Relaxed structures from a DFT study of the aqueous equilibrium [Ni(H2O)6]²⁺ + C5H7NO4²⁻ ⇌ [Ni(C5H7NO4)(H2O)3] + 3 H2O; ligand, in any protonation state: L-glutamate

They can include metastable forms and fragments. Learned potentials proposed many of the starting structures.

A dissolved species (5 C, 13 H, 1 N, 1 Ni and 7 O atoms, triplet), relaxed in B3LYP-D4 in a continuum of water:
27
pbc="F F F"
Ni -0.564 -1.013 0.016
N 0.099 0.279 1.483
C -0.024 1.657 0.962
C 1.25 2.121 0.231
C 1.545 1.513 -1.153
C 2.045 0.07 -1.153
O 1.197 -0.879 -1.007
O 3.267 -0.146 -1.318
C -1.226 1.746 0.004
O -1.567 0.665 -0.59
O -1.764 2.852 -0.185
H 1.054 0.096 1.799
H -0.502 0.161 2.302
H -0.201 2.359 1.79
H 2.109 1.963 0.905
H 1.157 3.209 0.099
H 0.65 1.574 -1.791
H 2.325 2.128 -1.624
O 0.311 -2.762 0.874
O -1.349 -2.197 -1.566
O -2.311 -1.528 1.153
H -0.173 -3.582 0.687
H 1.179 -2.88 0.454
H -0.694 -2.297 -2.276
H -2.118 -1.784 -1.992
H -2.663 -2.41 0.952
H -3.034 -0.915 0.944

A dissolved species (5 C, 15 H, 1 N, 1 Ni and 8 O atoms, triplet), relaxed in B3LYP-D4 in a continuum of water:
30
pbc="F F F"
Ni 0.554 0.518 -1.17
N -0.87 0.87 0.281
C -0.235 0.848 1.609
C -0.171 -0.569 2.231
C -1.419 -1.447 1.998
C -1.428 -2.091 0.607
O -2.271 -1.698 -0.252
O -0.529 -2.951 0.362
C 1.192 1.414 1.469
O 1.704 1.414 0.292
O 1.785 1.81 2.49
H -1.7 0.274 0.235
H -1.197 1.817 0.081
H -0.79 1.501 2.301
H 0.714 -1.109 1.865
H -0.024 -0.436 3.311
H -2.341 -0.868 2.158
H -1.4 -2.263 2.736
O 1.383 -1.365 -0.681
O 2.042 0.486 -2.685
O -0.044 2.36 -2.074
O -0.805 -0.592 -2.367
H 0.743 -2.031 -0.315
H 2.063 -1.263 0.002
H 2.679 1.216 -2.618
H 2.575 -0.323 -2.616
H 0.336 3.127 -1.615
H 0.25 2.448 -2.995
H -1.406 -1.072 -1.743
H -1.388 -0.025 -2.897

A dissolved species (5 C, 17 H, 1 N, 1 Ni and 9 O atoms, triplet), relaxed in B3LYP-D4 in a continuum of water:
33
pbc="F F F"
Ni -0.348 0.994 -1.633
N -1.441 -2.436 2.486
C -0.606 -1.306 2.085
C 0.854 -1.578 2.502
C 1.799 -0.375 2.474
C 2.229 0.118 1.097
O 2.439 -0.743 0.192
O 2.39 1.364 0.933
C -0.709 -0.966 0.586
O -0.529 0.254 0.27
O -0.956 -1.882 -0.24
H -1.147 -3.279 1.989
H -2.411 -2.272 2.213
H -0.953 -0.413 2.628
H 0.808 -1.952 3.537
H 1.262 -2.4 1.889
H 1.369 0.469 3.034
H 2.732 -0.654 2.996
O -1.458 -0.584 -2.447
O 0.897 2.51 -0.926
O -0.266 1.892 -3.555
O -2.052 2.18 -1.232
O 1.383 -0.066 -2.094
H -2.673 2.25 -1.975
H -0.178 2.858 -3.522
H -2.406 -0.388 -2.507
H 1.514 2.116 -0.242
H 1.862 -0.337 -1.249
H 1.183 -0.893 -2.559
H -1.356 -1.225 -1.678
H -2.573 1.82 -0.495
H -1.054 1.727 -4.097
H 0.395 3.195 -0.459

A dissolved species (5 C, 13 H, 1 N, 1 Ni and 7 O atoms, triplet), relaxed in B3LYP-D4 in a continuum of water:
27
pbc="F F F"
Ni 0.436 -0.28 -1.033
N 1.112 -0.119 0.911
C 0.036 -0.594 1.807
C -0.911 0.543 2.236
C -1.885 1.101 1.18
C -1.262 1.989 0.105
O -0.653 1.438 -0.878
O -1.382 3.231 0.204
C -0.774 -1.699 1.106
O -0.794 -1.674 -0.173
O -1.404 -2.517 1.803
H 1.408 0.825 1.171
H 1.937 -0.715 1.012
H 0.469 -1.023 2.723
H -1.517 0.151 3.066
H -0.299 1.359 2.656
H -2.634 1.705 1.709
H -2.419 0.274 0.686
O -0.445 -0.59 -2.941
O 1.758 -1.889 -1.542
O 1.944 0.994 -1.856
H 0.165 -0.955 -3.603
H 1.48 -2.706 -1.096
H 1.555 1.883 -1.9
H 2.189 0.78 -2.77
H -0.782 0.232 -3.331
H 2.673 -1.744 -1.251

A dissolved species with 12 outer waters (5 C, 37 H, 1 N, 1 Ni and 19 O atoms, triplet), relaxed in B3LYP-D4 in a continuum of water:
63
pbc="F F F"
Ni -0.217 -0.502 0.1
N 0.492 0.914 1.44
C 0.34 2.263 0.862
C 1.603 2.738 0.119
C 1.916 2.073 -1.234
C 2.391 0.632 -1.15
O 1.539 -0.305 -1.016
O 3.627 0.396 -1.23
C -0.855 2.284 -0.1
O -1.194 1.165 -0.621
O -1.395 3.376 -0.366
H 1.464 0.734 1.705
H -0.052 0.844 2.301
H 0.135 2.995 1.657
H 2.462 2.631 0.802
H 1.482 3.815 -0.065
H 1.032 2.108 -1.888
H 2.709 2.658 -1.719
O 0.72 -2.132 1.1
O -0.941 -1.866 -1.353
O -1.905 -1.003 1.313
H 0.086 -2.698 1.567
H 1.301 -2.751 0.581
H -0.177 -2.218 -1.876
H -1.61 -1.547 -2.017
H -2.162 -1.936 1.115
H -2.718 -0.456 1.163
O 2.478 -3.687 -0.23
H 3.274 -3.105 -0.122
H 2.709 -4.54 0.167
O -3.44 3.737 -2.148
H -4.069 4.333 -1.713
H -2.697 3.63 -1.501
O -2.193 -3.563 0.401
H -1.757 -3.132 -0.372
H -3.062 -3.848 0.081
O -4.095 0.571 0.982
H -4.12 0.76 0.01
H -4.96 0.199 1.212
O 1.414 -2.566 -2.545
H 1.647 -1.705 -2.128
H 1.776 -3.206 -1.897
O -2.789 -1.084 -3.163
H -3.479 -1.757 -3.263
H -3.234 -0.315 -2.726
O -1.283 -0.244 3.871
H -1.791 -0.692 4.563
H -1.534 -0.689 3.027
O 5.49 2.392 -1.002
H 6.321 1.922 -0.841
H 4.813 1.678 -1.097
O 4.403 -1.807 0.086
H 5.353 -1.947 -0.038
H 4.157 -1.025 -0.482
O -2.637 2.082 2.897
H -3.177 1.64 2.211
H -2.152 1.343 3.32
O -3.643 1.012 -1.658
H -2.706 1.074 -1.326
H -3.82 1.931 -1.962
O 2.985 -0.985 2.401
H 3.603 -1.236 1.683
H 2.142 -1.386 2.111
